Relaxed surfaces of NaN3Ga3H (R3m)

Miller indices refer to the conventional cell with roughly a = 3.2 Å, c = 95.0 Å. A slab's termination, or an adsorbate's site, needn't be the most stable one. Unless it was free, the lattice is the bulk crystal's, which may come from another functional.

A (0001) slab (18 Ga, 6 H, 18 N and 6 Na atoms), relaxed in r2SCAN with the first 34 atoms held:
48
Lattice="3.2002 0 0 0 5.543 0 0 0 46.5061" pbc="T T F"
Na 0 1.848 13.08
Na 1.6 4.619 13.08
N 1.6 0.924 14.709
N 0 3.695 14.709
Ga 0 0 15.373
Ga 1.6 2.771 15.373
N 0 0 17.362
N 1.6 2.771 17.362
Ga 1.6 0.924 17.943
Ga 0 3.695 17.943
N 1.6 0.924 19.936
N 0 3.695 19.936
Ga 0 0 20.521
Ga 1.6 2.771 20.521
N 0 0 22.513
N 1.6 2.771 22.513
Ga 1.6 0.924 23.099
Ga 0 3.695 23.099
N 1.6 0.924 25.091
N 0 3.695 25.091
Ga 0 0 25.676
Ga 1.6 2.771 25.676
N 0 0 27.668
N 1.6 2.771 27.668
Ga 1.6 0.924 28.254
Ga 0 3.695 28.254
N 1.6 0.924 30.246
N 0 3.695 30.246
Ga 0 0 30.831
Ga 1.6 2.771 30.831
N 0 0 32.823
N 1.6 2.771 32.823
Ga 1.6 0.924 33.408
Ga 0 3.695 33.408
Na 0 0.077 7.85
H 1.6 4.643 8.737
H 0 1.814 8.937
Na 0 3.632 10.181
Na 1.6 0.973 10.338
H 1.6 2.79 11.65
H 0 5.521 11.608
N 1.6 0.92 35.39
N 0 3.699 35.399
Ga 0 0.001 36.023
Ga 1.6 2.77 35.968
H 0 0.004 37.648
H 1.6 2.763 37.631
Na 0 1.866 38.756

A (11-20) slab (63 Ga, 21 H, 63 N and 21 Na atoms), relaxed in r2SCAN:
168
Lattice="5.543 0 0 1.8477 31.6861 0 0 0 24.4207" pbc="T T F"
Na 2.592 0.192 5.723
H 5.603 30.221 6.532
Na 5.089 27.983 6.585
H 4.082 24.242 6.872
H 1.677 27.425 6.956
N 1.817 1.368 7.45
N 3.652 4.094 7.438
N 1.814 6.705 7.425
N 3.683 9.288 7.431
N 1.833 11.88 7.432
N 3.7 14.468 7.432
N 1.854 17.065 7.436
N 3.719 19.659 7.439
N 1.907 22.249 7.479
Na 1.848 31.538 7.479
Ga 3.502 12.644 7.649
Ga 2.035 15.24 7.648
Ga 3.522 17.832 7.649
Ga 3.612 22.931 7.566
Ga 1.994 4.881 7.662
Ga 3.485 7.465 7.654
Ga 2.016 10.055 7.65
Ga 2.051 20.421 7.681
Ga 3.409 2.283 7.763
Na 2.681 26.159 8.345
H 4.626 27.242 8.747
Na 6.614 28.715 8.826
N 4.589 1.459 9.021
Ga 0.877 2.131 8.993
N 0.882 4.122 9.012
Ga 4.601 4.736 8.981
N 4.6 6.714 9.014
Ga 0.884 7.335 8.979
N 0.9 9.308 9.016
Ga 4.616 9.925 8.977
N 4.617 11.897 9.016
Ga 0.901 12.517 8.977
N 0.917 14.49 9.014
Ga 4.633 15.106 8.976
N 4.633 17.078 9.016
Ga 6.46 17.695 8.98
N 6.471 19.665 9.026
Ga 4.652 20.294 8.989
N 4.663 22.274 9.016
Ga 6.499 22.919 8.996
H 6.57 24.523 9.022
H 2.731 30.075 8.96
Na 4.566 31.444 9.023
Na 5.517 25.984 10.365
H 1.905 27.125 10.446
Na 3.702 28.681 10.437
H 5.569 29.913 10.503
N 1.811 1.502 10.615
N 3.673 4.143 10.613
Ga 1.823 4.736 10.633
N 1.815 6.727 10.61
Ga 3.663 7.335 10.633
N 3.685 9.318 10.613
Ga 1.838 9.929 10.633
N 1.832 11.909 10.613
Ga 3.68 12.519 10.632
N 3.701 14.498 10.613
Ga 1.854 15.11 10.632
N 1.848 17.087 10.615
Ga 3.696 17.701 10.633
N 3.714 19.679 10.616
Ga 1.866 20.293 10.641
N 1.859 22.258 10.626
Ga 3.701 22.876 10.628
H 3.696 24.502 10.57
Na 7.377 31.486 10.619
Ga 3.652 2.148 10.655
N 4.595 1.473 12.21
Ga 0.894 2.149 12.21
N 0.887 4.143 12.21
Ga 4.588 4.739 12.21
N 4.598 6.725 12.21
Ga 0.902 7.327 12.21
N 0.903 9.311 12.21
Ga 4.602 9.92 12.21
N 4.614 11.901 12.21
Ga 0.916 12.513 12.21
N 0.919 14.492 12.21
Ga 4.617 15.103 12.21
N 4.628 17.08 12.21
Ga 6.474 17.692 12.21
N 6.471 19.665 12.21
Ga 4.631 20.288 12.21
N 4.639 22.262 12.21
Ga 6.483 22.891 12.21
H 6.453 24.52 12.21
Na 2.759 25.962 12.21
H 4.691 27.089 12.21
Na 6.457 28.679 12.21
H 2.803 29.888 12.21
Na 4.582 31.474 12.21
N 1.811 1.502 13.806
Ga 3.652 2.148 13.766
N 3.673 4.143 13.808
Ga 1.823 4.736 13.788
N 1.815 6.727 13.81
Ga 3.663 7.335 13.788
N 3.685 9.318 13.808
Ga 1.838 9.929 13.788
N 1.832 11.909 13.807
Ga 3.68 12.519 13.789
N 3.701 14.498 13.807
Ga 1.854 15.11 13.789
N 1.848 17.087 13.806
Ga 3.696 17.701 13.788
N 3.714 19.679 13.805
Ga 1.866 20.293 13.779
N 1.859 22.258 13.795
Ga 3.701 22.876 13.793
Na 7.377 31.486 13.801
H 3.696 24.502 13.85
H 5.569 29.913 13.918
H 1.905 27.125 13.975
Na 3.702 28.681 13.983
Na 5.517 25.984 14.056
N 4.589 1.459 15.4
Ga 0.877 2.131 15.428
N 0.882 4.122 15.409
Ga 4.601 4.736 15.44
N 4.6 6.714 15.407
Ga 0.884 7.335 15.442
N 0.9 9.308 15.405
Ga 4.616 9.925 15.444
N 4.617 11.897 15.405
Ga 0.901 12.517 15.444
N 0.917 14.49 15.406
Ga 4.633 15.106 15.445
N 4.633 17.078 15.404
Ga 6.46 17.695 15.441
N 6.471 19.665 15.395
Ga 4.652 20.294 15.432
N 4.663 22.274 15.405
Ga 6.499 22.919 15.425
H 6.57 24.523 15.399
Na 4.566 31.444 15.397
H 2.731 30.075 15.461
Na 6.614 28.715 15.595
H 4.626 27.242 15.673
Na 2.681 26.159 16.076
Ga 3.409 2.283 16.658
Ga 2.051 20.421 16.74
Ga 1.994 4.881 16.759
Ga 3.485 7.465 16.767
Ga 2.016 10.055 16.771
Ga 3.502 12.644 16.772
Ga 2.035 15.24 16.773
Ga 3.522 17.832 16.771
N 1.907 22.249 16.942
Ga 3.612 22.931 16.855
Na 1.848 31.538 16.942
N 1.817 1.368 16.971
N 3.652 4.094 16.983
N 1.814 6.705 16.996
N 3.683 9.288 16.99
N 1.833 11.88 16.988
N 3.7 14.468 16.988
N 1.854 17.065 16.985
N 3.719 19.659 16.982
H 4.082 24.242 17.548
H 1.677 27.425 17.465
Na 5.089 27.983 17.836
H 5.603 30.221 17.888
Na 2.592 0.192 18.698

A (0001) slab (9 Ga, 3 H, 9 N and 3 Na atoms), relaxed in r2SCAN with the first 17 atoms held:
24
Lattice="3.2002 0 0 -1.6001 2.7715 0 0 0 45.0484" pbc="T T F"
Na 0 1.848 13.08
N 1.6 0.924 14.709
Ga 0 0 15.373
N 0 0 17.362
Ga 1.6 0.924 17.943
N 1.6 0.924 19.936
Ga 0 0 20.521
N 0 0 22.513
Ga 1.6 0.924 23.099
N 1.6 0.924 25.091
Ga 0 0 25.676
N 0 0 27.668
Ga 1.6 0.924 28.254
N 1.6 0.924 30.246
Ga 0 0 30.831
N 0 0 32.823
Ga 1.6 0.924 33.408
Na 0 0 7.363
H 0 1.848 8.584
Na 1.6 0.924 10.25
H 0 0 11.446
N 1.6 0.924 35.345
Ga 0 0 36.08
H 0 0 37.624

A (10-17) slab (36 Ga, 12 H, 36 N and 12 Na atoms), relaxed in r2SCAN with the first 38 atoms held:
96
Lattice="3.2002 0 0 -1.6001 32.3393 0 0 0 27.8763" pbc="T T F"
N 1.6 1.778 11.922
Ga 0 15.53 11.944
H 0 25.144 11.868
N 1.6 9.72 12.187
Ga 0 32.169 12.32
Na 1.6 26.965 12.439
Ga 1.6 7.769 12.585
N 0 12.43 12.577
N 0 20.375 12.841
Ga 0 10.479 12.975
H 0 28.295 13.11
N 1.6 4.669 13.218
Ga 0 18.424 13.239
H 1.6 22.753 13.299
Ga 1.6 2.717 13.616
N 0 7.379 13.608
Ga 1.6 21.14 13.628
Na 1.6 30.107 13.684
N 0 15.325 13.872
Na 0 24.366 13.912
Ga 0 5.428 14.006
Ga 0 13.374 14.27
N 1.6 18.036 14.261
N 0 31.888 14.263
N 0 2.332 14.638
H 1.6 25.698 14.583
Ga 1.6 16.084 14.66
N 0 10.274 14.902
Ga 0 0.384 15.035
Na 0 27.519 15.154
Ga 0 8.323 15.301
N 1.6 12.985 15.292
N 1.6 20.929 15.557
Ga 1.6 11.033 15.691
H 1.6 28.849 15.826
N 0 5.224 15.933
Ga 1.6 18.978 15.955
H 0 23.308 16.014
N 0 19.342 7.498
H 1.6 21.74 7.87
Ga 0 17.623 8.08
Ga 1.6 20.122 8.105
Na 0 23.198 8.245
N 0 14.249 8.505
N 1.6 16.937 8.835
H 1.6 24.63 8.939
Ga 0 12.528 9.092
Ga 1.6 14.998 9.157
N 0 9.183 9.511
Na 0 26.372 9.566
N 1.6 11.861 9.86
Ga 0 7.461 10.087
N 1.6 19.867 10.14
Ga 1.6 9.925 10.184
H 1.6 27.77 10.193
N 0 4.126 10.523
Ga 1.6 17.949 10.568
H 0 22.242 10.563
Na 0 29.703 10.806
N 1.6 6.789 10.855
Ga 0 20.619 10.898
Ga 0 2.418 11.141
Na 1.6 23.793 11.108
Ga 1.6 4.86 11.21
N 1.6 14.782 11.176
N 0 17.477 11.542
Ga 1.6 12.871 11.597
N 1.6 31.338 11.649
Ga 0 3.275 16.345
N 1.6 7.929 16.309
Ga 0 21.683 16.323
Na 0 30.549 16.455
N 1.6 15.854 16.641
Ga 1.6 6.001 16.666
N 0 18.588 16.886
Na 1.6 24.999 16.852
N 0 0.066 16.963
Ga 1.6 13.93 17.073
Ga 0 16.778 17.081
N 1.6 2.857 17.329
H 0 26.355 17.427
Ga 1.6 0.904 17.671
N 1.6 10.781 17.669
N 0 13.506 17.975
Ga 1.6 8.86 18.104
Ga 0 11.694 18.119
Na 1.6 28.036 18.068
N 1.6 5.712 18.66
H 0 29.477 18.668
N 0 8.43 18.997
Ga 1.6 3.789 19.115
Ga 0 6.613 19.119
Na 1.6 31.068 19.271
N 1.6 0.565 19.67
N 0 3.354 20.007
Ga 0 1.522 20.075

A (10-11) slab (36 Ga, 12 H, 36 N and 12 Na atoms), relaxed in r2SCAN with the first 38 atoms held:
96
Lattice="3.2002 0 0 -1.6001 31.6996 0 0 0 25.7844" pbc="T T F"
Na 1.6 0.065 10.939
H 0 27.267 11.07
N 0 22.402 11.211
Ga 0 20.411 11.27
Ga 0 15.259 11.42
N 0 17.25 11.362
N 0 12.097 11.512
Ga 0 10.106 11.57
Ga 0 4.953 11.72
N 0 6.944 11.662
N 0 1.72 11.814
Na 1.6 28.963 11.944
Ga 1.6 23.021 12.118
H 1.6 24.667 12.07
N 1.6 19.854 12.21
Ga 1.6 17.862 12.268
Ga 1.6 12.71 12.418
N 1.6 14.7 12.36
N 1.6 9.548 12.51
Ga 1.6 7.557 12.569
Ga 1.6 2.411 12.719
N 1.6 4.399 12.661
H 0 30.158 12.834
Na 0 26.151 12.951
Na 0 0.145 13.709
H 1.6 27.347 13.84
Ga 1.6 20.492 14.04
N 1.6 22.483 13.982
N 1.6 17.331 14.132
Ga 1.6 15.34 14.19
Ga 1.6 10.187 14.34
N 1.6 12.178 14.282
N 1.6 7.025 14.432
Ga 1.6 5.034 14.491
N 1.6 1.801 14.585
Na 0 29.044 14.715
H 0 24.747 14.84
Ga 0 23.102 14.888
Na 0 25.346 7.323
Na 0 0.809 7.691
H 1.6 26.708 7.909
N 1.6 22.431 8.462
N 1.6 17.177 8.63
Ga 1.6 20.601 8.726
N 1.6 11.997 8.775
N 1.6 6.825 8.92
Ga 1.6 15.373 8.906
Na 0 28.635 8.968
N 1.6 1.613 9.059
Ga 1.6 10.193 9.053
Ga 1.6 5.019 9.216
Ga 0 23.001 9.333
Ga 0 17.799 9.403
N 0 19.793 9.376
H 0 24.642 9.412
N 0 14.585 9.548
Ga 0 12.604 9.563
Ga 0 7.432 9.717
N 0 9.416 9.697
H 1.6 29.78 9.74
Ga 0 2.257 9.924
N 0 4.253 9.859
Na 1.6 26.045 10.165
N 0 19.885 14.904
Ga 0 17.93 14.987
Ga 0 12.825 15.139
N 0 14.812 15.125
Ga 0 7.664 15.287
N 0 9.644 15.259
Ga 0 2.481 15.435
N 0 4.487 15.4
H 1.6 30.251 15.574
Na 1.6 26.32 15.942
Ga 0 20.534 16.702
H 0 27.384 16.749
N 0 22.512 16.754
Na 1.6 -0.001 16.862
Ga 0 15.458 17.046
N 0 17.476 16.955
N 0 12.26 17.062
N 0 7.09 17.203
Ga 0 10.271 17.179
N 0 1.874 17.338
Ga 0 5.101 17.314
Ga 1.6 18.271 17.603
Ga 1.6 13.069 17.662
N 1.6 20.15 17.666
Ga 1.6 7.891 17.809
N 1.6 14.894 17.849
Ga 1.6 22.482 17.842
Na 1.6 28.97 17.829
Ga 1.6 2.721 17.903
N 1.6 9.714 17.99
N 1.6 4.551 18.133
H 0 30.128 18.413
H 1.6 22.967 19.295
